Relaxed surfaces of K2Ti5N7 (R-3m)

Miller indices refer to the conventional cell with roughly a = 3.0 Å, c = 59.9 Å. A slab's termination, or an adsorbate's site, needn't be the most stable one. Unless it was free, the lattice is the bulk crystal's, which may come from another functional.

A (0 1 -1 11) slab (10 K, 35 N and 25 Ti atoms), relaxed in r2SCAN with the first 26 atoms held:
70
Lattice="3.0364 0 0 1.5182 22.1741 0 0 0 27.6662" pbc="T T F"
N 3.036 1.688 11.663
Ti 1.518 0.225 11.93
N 1.518 20.936 12.197
Ti 3.036 19.342 12.401
N 1.518 13.533 12.516
K 3.036 15.823 12.649
N 1.518 18.116 12.782
Ti 3.036 12.311 12.899
N 1.518 10.74 13.114
Ti 3.036 9.169 13.329
N 1.518 3.364 13.446
K 3.036 5.656 13.58
N 1.518 7.947 13.712
Ti 3.036 2.138 13.827
N 1.518 0.544 14.031
Ti 1.518 21.255 14.298
N 3.036 19.792 14.565
Ti 1.518 18.199 14.769
N 3.036 12.389 14.884
K 1.518 14.68 15.017
N 3.036 16.972 15.15
Ti 1.518 11.168 15.267
N 3.036 9.596 15.482
Ti 1.518 8.025 15.697
N 3.036 2.221 15.814
K 1.518 4.513 15.948
K 3.037 16.784 5.813
N 1.518 15.448 7.472
Ti 3.036 14.473 8.148
K 3.036 7.913 8.188
N 1.518 12.886 8.463
N 1.518 5.522 8.68
Ti 3.036 11.522 8.858
N 1.518 10.194 8.987
Ti 3.036 4.465 9.125
N 1.518 2.734 9.382
Ti 3.036 1.41 9.726
K 1.518 17.173 9.769
N 3.036 22.125 9.839
N 3.036 14.714 10.099
Ti 1.518 20.607 10.251
N 3.036 19.37 10.351
Ti 1.518 13.523 10.544
N 3.036 11.869 10.731
Ti 1.518 10.199 10.949
N 3.036 4.536 11.085
K 1.518 6.84 11.06
N 3.036 9.055 11.349
Ti 1.518 3.329 11.477
N 3.036 6.801 16.028
Ti 1.518 1.068 16.193
N 1.518 21.625 16.378
Ti 3.036 20.159 16.57
N 1.518 18.691 16.893
Ti 3.036 16.955 17.144
N 1.518 11.163 17.234
Ti 3.036 9.878 17.41
N 1.518 15.829 17.541
N 1.518 8.495 17.762
Ti 3.036 6.793 17.987
K 3.036 13.305 18.143
N 1.518 1.055 18.217
Ti 1.518 21.972 18.315
N 1.518 5.715 18.396
N 3.036 20.488 18.689
Ti 1.518 19.004 18.805
K 3.036 3.395 18.921
N 3.036 17.756 19.17
Ti 1.518 16.051 19.577
N 3.036 15.129 20.069

A (0001) slab (4 K, 14 N and 10 Ti atoms), relaxed in r2SCAN with the first 18 atoms held:
28
Lattice="3.0364 0 0 0 5.2592 0 0 0 35.5281" pbc="T T F"
N 0 0 12.155
N 1.518 2.63 12.155
Ti 1.518 0.877 13.477
Ti 0 3.506 13.477
N 0 1.753 14.41
N 1.518 4.383 14.41
K 0 0 16.531
K 1.518 2.63 16.531
N 1.518 0.877 18.653
N 0 3.506 18.653
Ti 0 1.753 19.592
Ti 1.518 4.383 19.592
N 0 0 20.938
N 1.518 2.63 20.938
Ti 1.518 0.877 22.139
Ti 0 3.506 22.139
N 0 1.753 23.341
N 1.518 4.383 23.341
K 0 5.226 7.969
N 1.518 0.864 9.897
N 0 3.519 9.925
Ti 0 1.768 10.783
Ti 1.518 4.369 10.85
Ti 1.518 2.644 24.692
Ti 0 5.246 24.759
N 1.518 0.89 25.627
N 0 3.493 25.593
K 0 1.789 27.643
